Relaxed surfaces of CsRbBa2Hf2Ta2O12 (Pmma)

Miller indices refer to the conventional cell with roughly a = 4.1 Å, b = 4.1 Å, c = 36.8 Å. A slab's termination, or an adsorbate's site, needn't be the most stable one. Unless it was free, the lattice is the bulk crystal's, which may come from another functional.

A (001) slab (4 Ba, 2 Cs, 4 Hf, 24 O, 2 Rb and 4 Ta atoms), relaxed in r2SCAN with the first 30 atoms held:
40
Lattice="4.0602 0 0 0 4.0936 0 0 0 50.4116" pbc="T T F"
O 2.03 1.023 12.559
Ba 0 3.07 12.588
O 0 1.023 14.413
Hf 2.03 1.023 14.665
O 2.03 3.07 14.992
O 2.03 1.023 16.84
Hf 2.03 3.07 17.168
O 0 3.07 17.42
Ba 0 1.023 19.244
O 2.03 3.07 19.274
O 2.03 1.023 21.239
O 0 3.07 21.268
Ta 2.03 3.07 21.407
O 2.03 3.07 23.245
Rb 0 1.023 23.642
Cs 2.03 3.07 26.389
O 0 1.023 26.978
Ta 0 1.023 28.82
O 2.03 1.023 28.958
O 0 3.07 28.988
O 0 1.023 30.947
Ba 2.03 3.07 30.975
O 2.03 1.023 32.801
Hf 0 1.023 33.054
O 0 3.07 33.382
O 0 1.023 35.228
Hf 0 3.07 35.556
O 2.03 3.07 35.809
Ba 2.03 1.023 37.635
O 0 3.07 37.663
Rb 0 3.07 8.238
O 2.03 1.023 8.586
Ta 2.03 1.023 10.421
O 0 1.023 10.564
O 2.03 3.07 10.592
O 0 1.023 39.626
O 2.03 3.07 39.655
Ta 0 3.07 39.794
O 0 3.07 41.632
Cs 2.03 1.023 42.263

A (111) slab (16 Ba, 8 Cs, 16 Hf, 96 O, 8 Rb and 16 Ta atoms), relaxed in r2SCAN with the first 68 atoms held:
160
Lattice="5.7656 0 0 2.8592 36.8904 0 0 0 27.275" pbc="T T F"
O 2.156 17.468 11.41
O 3.586 35.914 11.41
Hf 0.727 1.191 11.58
Hf 2.156 19.637 11.58
O 0.727 3.292 11.744
Ba 3.609 3.264 11.742
O 2.156 21.736 11.744
Ba 5.039 21.707 11.742
Ta 0.727 5.412 11.911
Ta 2.156 23.863 11.911
O 0.727 7.249 12.055
Cs 3.609 7.836 12.101
O 2.156 25.695 12.055
Rb 5.039 26.092 12.086
Rb 6.492 10.574 12.315
O 3.609 10.97 12.346
Cs 7.922 28.829 12.3
O 5.039 29.417 12.346
Ta 3.609 12.802 12.49
Ta 5.039 31.253 12.49
O 3.609 14.929 12.657
Ba 6.492 14.958 12.659
O 5.039 33.374 12.657
Ba 7.922 33.401 12.659
Hf 3.609 17.028 12.821
Hf 5.039 35.474 12.821
O 2.18 0.751 12.991
O 5.063 1.33 13.037
O 3.609 19.197 12.991
O 6.492 19.775 13.037
O 2.18 5.132 13.334
O 5.063 5.161 13.337
O 3.609 23.582 13.335
O 6.492 23.611 13.337
O 2.18 12.829 13.938
O 5.063 12.858 13.94
O 3.609 31.279 13.938
O 6.492 31.308 13.941
O 2.18 16.665 14.238
O 3.609 35.109 14.238
O 5.063 17.243 14.284
O 6.492 35.689 14.284
Hf 3.633 0.966 14.454
Hf 5.063 19.411 14.454
Ba 0.75 3.039 14.616
O 3.633 3.066 14.618
Ba 2.18 21.481 14.616
O 5.063 21.511 14.618
Ta 3.633 5.187 14.785
Ta 5.063 23.638 14.785
O 3.633 7.023 14.929
O 5.063 25.47 14.929
Cs 0.75 7.611 14.975
Rb 2.18 25.866 14.96
Rb 3.633 10.348 15.189
O 6.516 10.745 15.22
Cs 5.063 28.604 15.174
O 7.945 29.191 15.22
Ta 6.516 12.577 15.364
Ta 7.945 31.028 15.364
Ba 3.633 14.733 15.533
O 6.516 14.704 15.531
O 7.945 33.148 15.531
Ba 5.063 33.176 15.533
Hf 6.516 16.803 15.695
Hf 7.945 35.249 15.695
O 5.086 0.526 15.865
O 6.516 18.972 15.865
O 3.802 4.355 7.993
O 5.24 22.746 8.001
Cs 5.366 29.243 7.953
Cs 0.863 8.486 8.255
O 5.436 12.914 8.347
O 5.861 17.685 8.331
O 6.852 31.504 8.335
O 7.261 36.157 8.313
O 2.504 12.846 8.42
O 3.884 31.415 8.396
O 3.677 7.361 8.584
O 5.088 25.772 8.609
Ba 0.426 3.094 8.795
O 3.122 17.356 8.756
Ba 1.851 21.501 8.762
O 4.523 35.816 8.756
Rb 2.257 26.74 9.089
Ta 3.61 5.668 9.23
Ba 4.024 14.654 9.231
Ta 5.035 24.079 9.222
Rb 3.92 10.771 9.295
Ba 5.409 33.142 9.391
Ta 1.068 12.691 9.512
O 2.396 29.298 9.526
Ta 2.466 31.166 9.507
Hf 1.409 16.925 9.578
Hf 4.595 18.391 9.628
Hf 2.803 35.409 9.582
Hf 5.997 36.848 9.612
O 1.017 10.828 9.718
O 6.905 15.055 9.717
O 8.304 33.547 9.771
O 5.017 1.209 10.144
O 2.107 1.647 10.071
O 6.438 19.666 10.147
O 3.535 20.071 10.071
O 2.051 5.313 10.259
O 3.477 23.769 10.27
O 5.062 5.29 10.382
O 6.489 23.755 10.391
O 4.994 17.175 11.117
O 6.41 35.634 11.104
O 5.043 13.076 11.204
O 3.586 31.535 11.246
O 6.502 31.534 11.226
O 2.144 13.086 11.272
O 2.17 4.906 16.049
O 5.086 4.905 16.029
O 6.528 23.354 16.003
O 3.629 23.364 16.071
O 2.262 0.806 16.171
O 3.678 19.265 16.158
O 2.183 12.685 16.884
O 3.61 31.149 16.893
O 5.196 12.671 17.005
O 6.622 31.127 17.016
O 2.234 16.774 17.128
O 3.655 35.231 17.131
O 5.137 16.369 17.204
O 6.565 34.793 17.204
O 0.368 2.893 17.504
Hf 4.077 18.049 17.647
O 1.767 21.385 17.558
O 7.655 25.612 17.557
Hf 0.103 1.031 17.693
O 6.277 7.142 17.749
Hf 7.263 19.515 17.697
Hf 5.534 36.482 17.663
Ta 0.441 5.274 17.768
Ta 7.604 23.749 17.763
Ba 3.264 3.298 17.884
Ba 4.648 21.786 18.044
Rb 4.752 25.669 17.98
Ta 5.062 30.772 18.045
Ta 3.637 12.361 18.053
Rb 6.415 9.7 18.186
O 4.149 0.624 18.519
Ba 6.821 14.939 18.513
O 5.55 19.083 18.519
Ba 8.246 33.346 18.48
O 3.584 10.668 18.666
O 4.995 29.079 18.691
O 1.82 4.936 18.94
O 4.788 5.025 18.879
O 2.811 18.755 18.944
O 3.236 23.526 18.928
O 6.168 23.594 18.855
O 1.411 0.283 18.962
Cs 7.809 27.954 19.02
Cs 3.306 7.197 19.322
O 3.432 13.693 19.274
O 4.87 32.085 19.282
